Relaxed crystal structures

YNpMg2Ni8 (R3m), relaxed in r2SCAN:
{"group": "R3m", "cell": {"a": 4.92, "c": 24.023}, "sites": [["Y", "3a", 0, 0, 0], ["Np", "3a", 0, 0, 0.5009], ["Mg", "3a", 0, 0, 0.1243], ["Mg", "3a", 0, 0, 0.6267], ["Ni", "3a", 0, 0, 0.3121], ["Ni", "3a", 0, 0, 0.8119], ["Ni", "9b", 0.1679, 0.8321, 0.3967], ["Ni", "9b", 0.169, 0.831, 0.8956]]}

LaY2Ni9 (R-3m), relaxed in r2SCAN:
{"group": "R-3m", "cell": {"a": 4.987, "c": 24.164}, "sites": [["La", "3a", 0, 0, 0], ["Y", "6c", 0, 0, 0.1398], ["Ni", "3b", 0, 0, 0.5], ["Ni", "6c", 0, 0, 0.333], ["Ni", "18h", 0.5006, 0.4994, 0.0828]]}

CaYNi4 (F-43m), relaxed in PBE:
{"group": "F-43m", "cell": {"a": 7.185}, "sites": [["Y", "4a", 0, 0, 0], ["Ca", "4c", 0.25, 0.25, 0.25], ["Ni", "16e", 0.625, 0.625, 0.625]]}

LaYNi3 (Cmc21), relaxed in r2SCAN:
{"group": "Cmc2_1", "cell": {"a": 5.069, "b": 9.211, "c": 7.771}, "sites": [["La", "4a", 0, 0.91, 0.408], ["Y", "4a", 0, 0.5943, 0.6031], ["Ni", "4a", 0, 0.749, 0.0119], ["Ni", "8b", 0.2519, 0.1594, 0.2632]]}

YTh3Ni8 (Fmmm), relaxed in r2SCAN:
{"group": "Fmmm", "cell": {"a": 8.087, "b": 14.033, "c": 7.543}, "sites": [["Y", "4a", 0, 0, 0], ["Th", "4b", 0, 0, 0.5], ["Th", "8e", 0.25, 0.25, 0], ["Ni", "16m", 0, 0.3338, 0.2496], ["Ni", "16k", 0.25, 0.0827, 0.25]]}

Th3Ni6H (R32), relaxed in r2SCAN:
{"group": "R32", "cell": {"a": 7.132, "c": 11.223}, "sites": [["Th", "9d", 0.3418, 0, 0], ["Ni", "6c", 0, 0, 0.1545], ["Ni", "3b", 0, 0, 0.5], ["Ni", "9e", 0.6688, 0, 0.5], ["H", "3a", 0, 0, 0]]}

Ca3Y2Ni7 (P-3m1), relaxed in r2SCAN:
{"group": "P-3m1", "cell": {"a": 5.26, "c": 8.422}, "sites": [["Y", "2d", "1/3", "2/3", 0.0626], ["Ca", "2d", "1/3", "2/3", 0.4183], ["Ca", "1b", 0, 0, 0.5], ["Ni", "1a", 0, 0, 0], ["Ni", "6i", 0.827, 0.173, 0.2277]]}

CaNi (R-3m), relaxed in r2SCAN:
{"group": "R-3m", "cell": {"a": 5.537, "c": 12.938}, "sites": [["Ca", "3a", 0, 0, 0], ["Ca", "6c", 0, 0, 0.3819], ["Ni", "9d", 0.5, 0, 0.5]]}

Ca3YNi6 (Cm), relaxed in r2SCAN:
{"group": "Cm", "cell": {"a": 9.581, "b": 4.958, "c": 7.406, "beta": 88.76}, "sites": [["Ca", "2a", 0.91, 0, 0.405], ["Ca", "2a", 0.0924, 0, 0.9137], ["Y", "2a", 0.5956, 0, 0.5997], ["Ca", "2a", 0.4069, 0, 0.1], ["Ni", "2a", 0.7458, 0, 0.0018], ["Ni", "2a", 0.2429, 0, 0.5102], ["Ni", "4b", 0.1607, 0.2545, 0.2609], ["Ni", "4b", 0.8399, 0.2491, 0.751]]}

SrCa2YNi8 (R3m), relaxed in r2SCAN:
{"group": "R3m", "cell": {"a": 5.076, "c": 24.878}, "sites": [["Y", "3a", 0, 0, 0], ["Sr", "3a", 0, 0, 0.4985], ["Ca", "3a", 0, 0, 0.1256], ["Ca", "3a", 0, 0, 0.623], ["Ni", "3a", 0, 0, 0.3121], ["Ni", "3a", 0, 0, 0.8112], ["Ni", "9b", 0.1695, 0.8305, 0.3925], ["Ni", "9b", 0.1647, 0.8353, 0.8981]]}

Ca2LaYNi8 (R3m), relaxed in r2SCAN:
{"group": "R3m", "cell": {"a": 5.059, "c": 24.83}, "sites": [["Y", "3a", 0, 0, 0], ["La", "3a", 0, 0, 0.5], ["Ca", "3a", 0, 0, 0.1246], ["Ca", "3a", 0, 0, 0.6253], ["Ni", "3a", 0, 0, 0.3129], ["Ni", "3a", 0, 0, 0.8119], ["Ni", "9b", 0.1683, 0.8317, 0.3943], ["Ni", "9b", 0.166, 0.834, 0.8975]]}

Ca2YAcNi8 (R3m), relaxed in r2SCAN:
{"group": "R3m", "cell": {"a": 5.092, "c": 25.051}, "sites": [["Y", "3a", 0, 0, 0], ["Ac", "3a", 0, 0, 0.5013], ["Ca", "3a", 0, 0, 0.1232], ["Ca", "3a", 0, 0, 0.6275], ["Ni", "3a", 0, 0, 0.3138], ["Ni", "3a", 0, 0, 0.8121], ["Ni", "9b", 0.1685, 0.8315, 0.3941], ["Ni", "9b", 0.1662, 0.8338, 0.8993]]}

Ca3YNi6 (Amm2), relaxed in r2SCAN:
{"group": "Amm2", "cell": {"a": 3.94, "b": 4.023, "c": 23.895}, "sites": [["Y", "2a", 0, 0, 0.4285], ["Ca", "2b", 0.5, 0, 0.5676], ["Ca", "2a", 0, 0, 0.6986], ["Ca", "2b", 0.5, 0, 0.2943], ["Ni", "2a", 0, 0, 0.0195], ["Ni", "2b", 0.5, 0, 0.9738], ["Ni", "2a", 0, 0, 0.1144], ["Ni", "2b", 0.5, 0, 0.8807], ["Ni", "2a", 0, 0, 0.8353], ["Ni", "2b", 0.5, 0, 0.161]]}

Ca3YNi6 (P2/m), relaxed in r2SCAN:
{"group": "P2/m", "cell": {"a": 9.547, "b": 4.971, "c": 7.416, "beta": 88.71}, "sites": [["Y", "2m", 0.1593, 0, 0.4037], ["Ca", "2m", 0.3431, 0, 0.904], ["Ca", "2n", 0.656, 0.5, 0.4004], ["Ca", "2n", 0.8421, 0.5, 0.9103], ["Ni", "1a", 0, 0, 0], ["Ni", "1g", 0.5, 0, 0.5], ["Ni", "1e", 0.5, 0.5, 0], ["Ni", "1f", 0, 0.5, 0.5], ["Ni", "4o", 0.4062, 0.25, 0.2523], ["Ni", "4o", 0.915, 0.2438, 0.2579]]}
